Relaxed structures: P6/mmm MgB2(0001) on P63/mmc Hf(0001)

13 cells of MgB2(0001) on 12 of Hf(0001), with [2-750] along [1-100]; the film is strained by −0.3% and −0.3% in the plane and +0.2% along its normal. The learned potential PET-MAD placed the film on the substrate, for up to three pairs of terminations. DFT then relaxed up to 6 Å on each side of the interface, with the rest of the substrate held and the rest of the film rigid, and the same atoms of each slab alone.

The interface (104 B, 60 Hf and 52 Mg atoms), relaxed in r2SCAN+rVV10:
216
Lattice="0 11.0253 0 -9.5482 -5.5126 0 0 0 38.4" pbc="T T F"
Hf -7.96 -4.594 7.262
Hf -6.369 -1.838 7.262
Hf -3.186 -1.838 7.262
Hf -7.96 0.919 7.262
Hf -4.778 0.919 7.262
Hf -1.595 0.919 7.262
Hf -6.369 3.675 7.262
Hf -3.186 3.675 7.262
Hf -0.003 3.675 7.262
Hf -4.778 6.431 7.262
Hf -1.595 6.431 7.262
Hf -0.003 9.188 7.262
Hf -6.366 -3.676 9.683
Hf -7.957 -0.92 9.683
Hf -4.775 -0.92 9.683
Hf -1.592 -0.92 9.683
Hf -6.366 1.836 9.683
Hf -3.183 1.836 9.683
Hf -0.001 1.836 9.683
Hf -7.957 4.592 9.683
Hf -4.775 4.593 9.683
Hf -1.592 4.593 9.683
Hf -3.183 7.349 9.683
Hf -0.001 7.349 9.683
Hf -7.957 -4.594 12.246
Hf -6.365 -1.837 12.246
Hf -3.183 -1.838 12.246
Hf -7.957 0.919 12.246
Hf -4.774 0.919 12.246
Hf -1.591 0.919 12.246
Hf -6.365 3.675 12.246
Hf -3.183 3.675 12.246
Hf 0 3.675 12.246
Hf -4.774 6.431 12.246
Hf -1.591 6.431 12.246
Hf 0 9.188 12.246
Hf -9.505 1.774 14.648
Hf -0.066 1.833 14.646
Hf -6.414 -3.624 14.666
Hf -7.953 -0.898 14.67
Hf -3.159 1.83 14.671
Hf -6.284 1.857 14.668
Hf -4.727 4.658 14.653
Hf -3.189 7.327 14.681
Hf -1.603 10.03 14.66
Hf -4.767 -0.92 14.762
Hf -1.587 4.588 14.755
Hf -7.953 4.586 14.964
Hf -4.316 0.777 17.344
Hf -2.833 5.836 17.349
Hf -8.63 -3.516 17.402
Hf -6.482 -1.392 17.352
Hf -9.433 -0.489 17.354
Hf -1.286 -0.043 17.415
Hf -7.293 1.635 17.411
Hf -2.059 2.882 17.351
Hf -5.092 3.696 17.399
Hf -5.742 6.627 17.417
Hf -0.615 8.042 17.401
Hf -3.524 8.841 17.356
B -9.154 -5.185 19.115
B -6.965 -3.06 19.111
B -5.259 -2.633 19.084
B -8.199 -1.786 19.079
B -4.774 -0.933 19.087
B -3.06 -0.502 19.081
B -7.715 -0.088 19.081
B -6.006 0.337 19.082
B -8.952 1.189 19.107
B -2.571 1.189 19.075
B -0.848 1.623 19.106
B -5.522 2.025 19.107
B -3.803 2.458 19.074
B -8.45 2.911 19.117
B -6.762 3.317 19.116
B -0.361 3.306 19.082
B -3.312 4.15 19.079
B -1.593 4.58 19.09
B -6.267 4.988 19.117
B -4.526 5.412 19.11
B -7.466 6.248 19.121
B -1.106 6.28 19.083
B -4.038 7.122 19.08
B -2.326 7.552 19.077
B -1.838 9.259 19.111
B -0.102 9.682 19.117
Mg -8.688 -3.474 20.889
Mg -6.486 -1.356 20.884
Mg -9.431 -0.512 20.882
Mg -1.346 -0.081 20.889
Mg -4.285 0.76 20.882
Mg -7.227 1.608 20.889
Mg -2.082 2.888 20.881
Mg -5.022 3.726 20.888
Mg -7.958 4.579 20.888
Mg -2.812 5.849 20.883
Mg -5.749 6.696 20.89
Mg -0.617 7.974 20.889
Mg -3.553 8.821 20.884
B -8.2 -1.79 22.65
B -3.058 -0.519 22.65
B -7.715 -0.077 22.649
B -2.573 1.196 22.648
B -3.793 2.45 22.649
B -9.183 -5.164 22.657
B -6.979 -3.045 22.655
B -5.262 -2.639 22.652
B -4.776 -0.925 22.653
B -5.996 0.33 22.652
B -8.935 1.178 22.654
B -0.853 1.603 22.653
B -5.513 2.043 22.654
B -8.45 2.892 22.658
B -6.731 3.297 22.657
B -0.37 3.316 22.653
B -3.308 4.164 22.65
B -1.589 4.571 22.653
B -6.246 5.012 22.658
B -4.527 5.417 22.653
B -7.465 6.266 22.658
B -1.104 6.284 22.652
B -4.042 7.132 22.651
B -2.324 7.538 22.651
B -1.839 9.253 22.654
B -0.12 9.658 22.658
Mg -8.691 -3.478 24.422
Mg -6.488 -1.358 24.422
Mg -9.426 -0.51 24.422
Mg -1.347 -0.086 24.422
Mg -4.285 0.762 24.422
Mg -7.222 1.611 24.422
Mg -2.081 2.883 24.422
Mg -5.019 3.731 24.422
Mg -7.957 4.579 24.422
Mg -2.816 5.851 24.422
Mg -5.754 6.699 24.422
Mg -0.612 7.971 24.422
Mg -3.55 8.819 24.422
B -9.181 -5.174 26.17
B -6.978 -3.054 26.17
B -5.264 -2.63 26.17
B -8.202 -1.782 26.17
B -4.774 -0.934 26.17
B -3.061 -0.51 26.17
B -7.712 -0.086 26.17
B -5.998 0.338 26.17
B -8.936 1.186 26.17
B -2.571 1.187 26.17
B -0.857 1.611 26.17
B -5.509 2.035 26.17
B -3.795 2.459 26.17
B -8.447 2.883 26.17
B -6.733 3.307 26.17
B -0.367 3.307 26.17
B -3.305 4.155 26.17
B -1.592 4.579 26.17
B -6.243 5.003 26.17
B -4.529 5.427 26.17
B -7.467 6.275 26.17
B -1.102 6.275 26.17
B -4.04 7.123 26.17
B -2.326 7.547 26.17
B -1.836 9.243 26.17
B -0.123 9.668 26.17
Mg -8.692 -3.475 27.86
Mg -6.489 -1.355 27.86
Mg -9.427 -0.507 27.86
Mg -1.348 -0.083 27.86
Mg -4.285 0.765 27.86
Mg -7.223 1.613 27.86
Mg -2.082 2.885 27.86
Mg -5.02 3.733 27.86
Mg -7.958 4.582 27.86
Mg -2.816 5.854 27.86
Mg -5.754 6.702 27.86
Mg -0.613 7.974 27.86
Mg -3.551 8.822 27.86
B -9.181 -5.173 29.598
B -6.978 -3.053 29.598
B -5.264 -2.629 29.599
B -8.202 -1.781 29.599
B -4.774 -0.933 29.598
B -3.06 -0.509 29.599
B -7.712 -0.085 29.598
B -5.998 0.34 29.599
B -8.936 1.188 29.599
B -2.571 1.187 29.598
B -0.857 1.612 29.599
B -5.508 2.035 29.598
B -3.795 2.46 29.599
B -8.446 2.884 29.598
B -6.733 3.308 29.599
B -0.367 3.308 29.598
B -3.305 4.156 29.598
B -1.591 4.58 29.599
B -6.243 5.004 29.598
B -4.529 5.428 29.599
B -7.467 6.276 29.599
B -1.102 6.276 29.598
B -4.04 7.124 29.598
B -2.326 7.548 29.599
B -1.836 9.244 29.598
B -0.122 9.669 29.599
Mg -8.691 -3.477 31.258
Mg -6.488 -1.356 31.258
Mg -9.426 -0.508 31.258
Mg -1.347 -0.084 31.258
Mg -4.285 0.764 31.258
Mg -7.222 1.612 31.258
Mg -2.081 2.884 31.258
Mg -5.019 3.732 31.258
Mg -7.957 4.58 31.258
Mg -2.816 5.853 31.258
Mg -5.753 6.701 31.258
Mg -0.612 7.973 31.258
Mg -3.55 8.821 31.258

The strained slab of P6/mmm MgB2(0001) alone (104 B and 52 Mg atoms), relaxed in r2SCAN+rVV10:
156
Lattice="0 11.0253 0 -9.5482 -5.5126 0 0 0 25.6" pbc="T T F"
B -4.156 0.787 6.524
B 0 4.991 6.523
B -8.355 -1.9 6.782
B -4.588 -0.917 6.787
B -2.962 -0.445 6.816
B -9.114 1.177 6.787
B -2.497 1.236 6.799
B -0.803 1.573 6.835
B -5.349 2.155 6.784
B -3.709 2.447 6.812
B -0.446 3.33 6.813
B -3.351 4.202 6.835
B -1.658 4.54 6.8
B -1.195 6.222 6.816
B -9.185 -5.199 6.917
B -7 -2.938 6.851
B -5.269 -2.494 6.857
B -8.436 2.755 6.858
B -6.702 3.198 6.852
B -6.25 4.996 6.908
B -4.518 5.46 6.917
B -7.452 6.29 6.908
B -4.081 7.164 6.907
B -2.324 7.587 6.861
B -1.833 9.214 6.861
B -0.074 9.636 6.907
Mg -8.693 -3.492 8.632
Mg -6.481 -1.373 8.648
Mg -1.31 -0.087 8.634
Mg -7.223 1.632 8.647
Mg -5.01 3.752 8.631
Mg -7.94 4.55 8.596
Mg -2.846 5.861 8.634
Mg -5.763 6.735 8.596
Mg -0.621 7.977 8.642
Mg -3.534 8.821 8.643
Mg -2.077 2.887 8.653
Mg -9.435 -0.511 8.847
Mg -4.269 0.772 8.848
B -9.168 -5.183 10.403
B -6.969 -3.06 10.4
B -5.264 -2.621 10.405
B -8.194 -1.784 10.396
B -4.763 -0.951 10.401
B -3.048 -0.508 10.401
B -7.698 -0.089 10.355
B -6.005 0.349 10.355
B -8.941 1.211 10.4
B -2.551 1.185 10.398
B -0.849 1.618 10.4
B -5.509 2.044 10.395
B -3.794 2.481 10.406
B -8.44 2.881 10.405
B -6.734 3.32 10.398
B -0.361 3.292 10.406
B -3.306 4.155 10.4
B -1.604 4.588 10.397
B -6.238 5.003 10.395
B -4.535 5.443 10.403
B -7.465 6.283 10.395
B -1.107 6.281 10.401
B -4.035 7.119 10.406
B -2.332 7.557 10.411
B -1.823 9.241 10.41
B -0.12 9.68 10.406
Mg -8.688 -3.475 12.152
Mg -6.484 -1.354 12.152
Mg -9.422 -0.506 12.152
Mg -1.343 -0.082 12.152
Mg -4.281 0.766 12.152
Mg -7.219 1.614 12.152
Mg -2.078 2.886 12.152
Mg -5.015 3.734 12.152
Mg -7.953 4.582 12.152
Mg -2.812 5.854 12.152
Mg -5.75 6.702 12.152
Mg -0.609 7.975 12.152
Mg -3.546 8.823 12.152
B -9.177 -5.171 13.901
B -6.974 -3.051 13.901
B -5.26 -2.627 13.901
B -8.198 -1.778 13.901
B -4.771 -0.93 13.901
B -3.057 -0.506 13.901
B -7.708 -0.082 13.901
B -5.995 0.342 13.901
B -8.933 1.19 13.901
B -2.567 1.19 13.901
B -0.853 1.614 13.901
B -5.505 2.038 13.901
B -3.791 2.462 13.901
B -8.443 2.886 13.901
B -6.729 3.31 13.901
B -0.364 3.31 13.901
B -3.302 4.158 13.901
B -1.588 4.582 13.901
B -6.239 5.006 13.901
B -4.526 5.43 13.901
B -7.464 6.278 13.901
B -1.098 6.278 13.901
B -4.036 7.127 13.901
B -2.322 7.551 13.901
B -1.833 9.247 13.901
B -0.119 9.671 13.901
Mg -8.689 -3.472 15.59
Mg -6.485 -1.352 15.59
Mg -9.423 -0.504 15.59
Mg -1.344 -0.08 15.59
Mg -4.282 0.768 15.59
Mg -7.22 1.617 15.59
Mg -2.078 2.889 15.59
Mg -5.016 3.737 15.59
Mg -7.954 4.585 15.59
Mg -2.813 5.857 15.59
Mg -5.751 6.705 15.59
Mg -0.609 7.977 15.59
Mg -3.547 8.825 15.59
B -9.177 -5.17 17.328
B -6.974 -3.05 17.328
B -5.26 -2.626 17.329
B -8.198 -1.778 17.329
B -4.77 -0.93 17.328
B -3.057 -0.505 17.329
B -7.708 -0.082 17.328
B -5.995 0.343 17.329
B -8.932 1.191 17.329
B -2.567 1.191 17.328
B -0.853 1.615 17.329
B -5.505 2.039 17.328
B -3.791 2.463 17.329
B -8.443 2.887 17.328
B -6.729 3.311 17.329
B -0.363 3.311 17.328
B -3.301 4.159 17.328
B -1.588 4.583 17.329
B -6.239 5.007 17.328
B -4.526 5.431 17.329
B -7.464 6.279 17.329
B -1.098 6.279 17.328
B -4.036 7.127 17.328
B -2.322 7.552 17.329
B -1.833 9.248 17.328
B -0.119 9.672 17.329
Mg -8.688 -3.473 18.988
Mg -6.484 -1.353 18.988
Mg -9.422 -0.505 18.988
Mg -1.343 -0.081 18.988
Mg -4.281 0.767 18.988
Mg -7.219 1.615 18.988
Mg -2.078 2.888 18.988
Mg -5.015 3.736 18.988
Mg -7.953 4.584 18.988
Mg -2.812 5.856 18.988
Mg -5.75 6.704 18.988
Mg -0.609 7.976 18.988
Mg -3.546 8.824 18.988
